Relaxed structures: R3m NiS(02-21) on Fm-3m BaTe(100)

3 cells of NiS(02-21) on 4 of BaTe(100), with [2-1-10] along [011]; the film is strained by +4.8% and −3.6% in the plane and +0.2% along its normal. The learned potential PET-MAD placed the film on the substrate, for up to three pairs of terminations. DFT then relaxed up to 6 Å on each side of the interface, with the rest of the substrate held and the rest of the film rigid, and the same atoms of each slab alone.

The interface (24 Ba, 45 Ni, 45 S and 24 Te atoms), relaxed in r2SCAN+rVV10:
138
Lattice="-9.9285 0 0 -4.9642 -9.9285 0 0 0 44.8" pbc="T T F"
Te -14.888 -9.924 6.861
Te -9.924 -9.924 6.861
Ba -12.404 -7.443 6.94
Ba -7.44 -7.443 6.94
Te -9.924 -4.959 6.861
Te -4.959 -4.959 6.861
Ba -7.44 -2.479 6.94
Ba -2.476 -2.479 6.94
Ba -14.886 -9.923 10.341
Ba -9.922 -9.923 10.341
Ba -9.922 -4.959 10.341
Ba -4.958 -4.959 10.341
Te -12.407 -7.44 10.362
Te -7.442 -7.44 10.362
Te -7.442 -2.476 10.362
Te -2.478 -2.476 10.362
Ba -12.411 -7.446 13.863
Ba -7.446 -7.446 13.863
Te -9.929 -4.964 13.863
Te -4.964 -4.964 13.863
Ba -7.446 -2.482 13.863
Ba -2.482 -2.482 13.863
Te -4.964 0 13.863
Te 0 0 13.863
Te -12.411 -7.446 17.374
Te -7.446 -7.446 17.374
Ba -9.929 -4.964 17.374
Ba -4.964 -4.964 17.374
Te -7.446 -2.482 17.374
Te -2.482 -2.482 17.374
Ba -4.964 0 17.374
Ba 0 0 17.374
Ba -7.468 -7.454 20.799
Ba -12.427 -7.455 20.911
Te -4.994 -4.958 20.857
Te -9.938 -4.944 20.853
Ba -2.512 -2.493 20.913
Ba -7.458 -2.449 20.854
Te -4.964 -0.003 20.903
Te -0.039 -0.011 20.891
Te -7.508 -7.385 24.17
Ba -9.942 -4.92 24.332
Te -7.42 -2.368 24.339
Ba -5.015 -9.898 24.442
Te -12.444 -7.468 24.365
Ba -5.022 -5.014 24.352
Ba -9.968 -9.881 24.492
Te -2.59 -2.598 24.497
Ni -7.474 -7.461 26.723
Ni -2.477 -3.997 26.73
S -9.551 -1.994 26.823
Ni -7.547 -1.294 26.791
S -9.197 -8.629 27.241
S -5.694 -8.547 27.262
S -4.108 -5.302 27.266
S -10.707 -5.243 27.265
S -5.614 -1.986 27.361
Ni -11.003 -7.524 27.747
Ni -3.801 -7.475 27.689
Ni -8.902 -3.965 27.692
Ni -1.079 -0.752 27.813
S -7.529 -5.649 27.915
Ni -5.899 -4.209 27.867
Ni -3.859 -0.762 27.876
S -12.441 -9.23 27.99
S -2.451 -2.398 28.14
Ni -12.297 -5.717 28.842
Ni -7.312 -8.951 28.881
Ni -7.126 -2.437 28.987
S -10.631 -6.901 29.843
S -8.904 -3.491 29.842
S -3.949 -6.926 29.854
S -0.697 -0.234 29.908
S -5.558 -3.639 29.958
S -3.921 -0.196 29.975
Ni -13.527 -9.14 30.136
Ni -8.573 -5.73 30.084
Ni -10.926 -2.451 30.147
Ni -10.933 -9.093 30.167
Ni -5.907 -5.804 30.205
Ni -3.58 -2.466 30.172
S -7.312 -7.469 30.561
S -2.27 -4.222 30.601
S -7.227 -0.92 30.625
Ni -12.236 -7.455 31.468
Ni -7.258 -4.148 31.475
Ni -2.288 -0.83 31.507
S -13.898 -8.706 32.338
S -10.554 -8.711 32.344
S -8.934 -5.396 32.338
S -5.589 -5.401 32.344
S -10.554 -2.092 32.344
S -3.97 -2.087 32.338
Ni -8.568 -7.606 32.653
Ni -5.95 -7.61 32.655
Ni -10.914 -4.3 32.655
Ni -3.604 -4.296 32.653
Ni -8.568 -0.987 32.653
Ni -5.95 -0.991 32.655
S -7.263 -9.32 33.175
S -12.227 -6.011 33.175
S -7.262 -2.701 33.175
Ni -12.224 -9.226 33.9
Ni -7.26 -5.916 33.9
Ni -2.296 -2.607 33.9
S -5.616 -7.151 34.826
S -8.905 -7.149 34.824
S -10.58 -3.842 34.826
S -3.941 -3.84 34.824
S -8.905 -0.53 34.824
S -5.615 -0.532 34.826
Ni -8.607 -9.347 35.173
Ni -5.914 -9.346 35.175
Ni -10.878 -6.037 35.175
Ni -3.642 -6.037 35.173
Ni -8.607 -2.728 35.173
Ni -5.914 -2.727 35.175
S -12.225 -7.731 35.526
S -7.261 -4.421 35.526
S -2.297 -1.112 35.526
Ni -7.261 -7.714 36.492
Ni -2.297 -4.405 36.492
Ni -7.261 -1.095 36.492
Ni -13.521 -7.886 37.299
Ni -10.931 -7.887 37.302
Ni -8.557 -4.577 37.299
Ni -5.966 -4.577 37.302
Ni -3.593 -1.268 37.299
Ni -1.002 -1.268 37.302
S -8.99 -8.946 37.366
S -5.532 -8.947 37.367
S -10.496 -5.637 37.367
S -4.025 -5.636 37.366
S -8.99 -2.327 37.366
S -5.532 -2.328 37.367
S -12.228 -9.435 37.987
S -7.263 -6.125 37.987
S -2.299 -2.816 37.987

The strained slab of R3m NiS(02-21) alone (45 Ni and 45 S atoms), relaxed in r2SCAN+rVV10:
90
Lattice="-9.9285 0 0 -4.9642 -9.9285 0 0 0 25.6" pbc="T T F"
S -10.183 -9.036 7.113
S -5.219 -5.727 7.113
S -10.183 -2.417 7.113
S -6.709 -8.819 7.694
S -11.673 -5.51 7.694
S -6.709 -2.2 7.694
Ni -8.641 -7.842 7.902
Ni -3.677 -4.532 7.902
Ni -8.641 -1.223 7.902
Ni -4.906 -7.64 8.06
Ni -9.87 -4.331 8.059
Ni -4.906 -1.021 8.06
S -13.204 -9.081 8.368
Ni -11.32 -7.742 8.389
S -8.24 -5.771 8.368
Ni -6.355 -4.433 8.389
S -3.276 -2.462 8.368
Ni -1.39 -1.123 8.389
Ni -7.394 -9.191 9.742
Ni -12.358 -5.881 9.742
Ni -7.394 -2.572 9.742
S -4.294 -6.955 10.051
S -9.258 -3.645 10.051
S -4.294 -0.336 10.051
S -10.652 -7.03 10.343
S -5.688 -3.721 10.343
S -0.723 -0.411 10.343
Ni -13.656 -9.05 10.605
Ni -8.691 -5.74 10.605
Ni -3.727 -2.43 10.605
Ni -10.978 -9.145 10.754
Ni -6.014 -5.836 10.754
Ni -10.978 -2.526 10.754
S -7.419 -7.51 11.127
S -2.455 -4.2 11.127
S -7.419 -0.891 11.127
Ni -12.188 -7.425 11.972
Ni -7.223 -4.115 11.972
Ni -2.259 -0.806 11.972
S -13.907 -8.642 12.83
S -10.562 -8.647 12.836
S -8.943 -5.332 12.83
S -5.598 -5.338 12.836
S -10.562 -2.028 12.836
S -3.978 -2.023 12.83
Ni -8.576 -7.542 13.145
Ni -5.959 -7.546 13.147
Ni -10.923 -4.236 13.147
Ni -3.612 -4.232 13.145
Ni -8.576 -0.923 13.145
Ni -5.959 -0.927 13.147
S -7.271 -9.256 13.667
S -12.235 -5.947 13.667
S -7.271 -2.637 13.667
Ni -12.233 -9.162 14.392
Ni -7.269 -5.852 14.392
Ni -2.304 -2.543 14.392
S -8.913 -7.085 15.316
S -5.624 -7.087 15.318
S -10.588 -3.778 15.318
S -3.949 -3.776 15.316
S -8.913 -0.466 15.316
S -5.624 -0.468 15.318
Ni -8.615 -9.283 15.665
Ni -5.923 -9.282 15.666
Ni -10.887 -5.973 15.666
Ni -3.651 -5.973 15.665
Ni -8.615 -2.664 15.665
Ni -5.923 -2.663 15.666
S -12.234 -7.667 16.018
S -7.269 -4.357 16.018
S -2.305 -1.048 16.018
Ni -7.27 -7.65 16.984
Ni -2.306 -4.341 16.984
Ni -7.27 -1.031 16.984
Ni -13.53 -7.823 17.791
Ni -10.939 -7.823 17.794
Ni -8.565 -4.513 17.791
Ni -5.975 -4.513 17.794
Ni -3.601 -1.204 17.791
Ni -1.011 -1.204 17.794
S -8.998 -8.882 17.858
S -5.54 -8.883 17.859
S -10.504 -5.573 17.859
S -4.034 -5.572 17.858
S -8.998 -2.263 17.858
S -5.54 -2.264 17.859
S -12.236 -9.371 18.479
S -7.272 -6.061 18.479
S -2.308 -2.752 18.479
